Relaxed structures: Pm-3m LaAlO3(110) on F-43m BN(110)

1 cell of LaAlO3(110) on 2 of BN(110), with [001] along [001]; the film is strained by −4.3% and −4.3% in the plane and +2.4% along its normal. The learned potential PET-MAD placed the film on the substrate, for up to three pairs of terminations. DFT then relaxed up to 6 Å on each side of the interface, with the rest of the substrate held and the rest of the film rigid, and the same atoms of each slab alone.

The strained slab of Pm-3m LaAlO3(110) alone (7 Al, 7 La and 21 O atoms), relaxed in r2SCAN+rVV10:
35
Lattice="0 3.6106 0 -5.1061 0 0 0 0 32" pbc="T T F"
O -2.281 0.529 6.697
O -4.055 2.334 7.551
La -1.351 2.334 7.701
Al -3.73 0.529 7.809
O -0.042 0.529 9.066
O -2.658 0.529 9.256
Al -1.304 0.529 10.507
La -3.876 2.334 10.55
O -1.302 2.334 10.52
O -2.563 0.529 11.924
O -0.016 0.529 11.87
Al -3.867 0.529 13.266
O -3.865 2.334 13.267
La -1.313 2.334 13.266
O -2.591 0.529 14.633
O -0.037 0.529 14.634
Al -1.314 0.529 16
La -3.866 2.334 16.001
O -1.312 2.334 16.001
O -2.59 0.529 17.369
O -0.038 0.529 17.367
Al -3.867 0.529 18.735
O -3.865 2.334 18.735
La -1.313 2.334 18.735
O -2.566 0.528 20.07
O -0.021 0.528 20.116
La -3.878 2.335 21.425
Al -1.304 0.528 21.481
O -1.302 2.334 21.465
O -2.659 0.527 22.73
O -0.04 0.529 22.91
Al -3.735 0.529 24.18
La -1.359 2.336 24.254
O -4.062 2.335 24.453
O -2.274 0.53 25.288
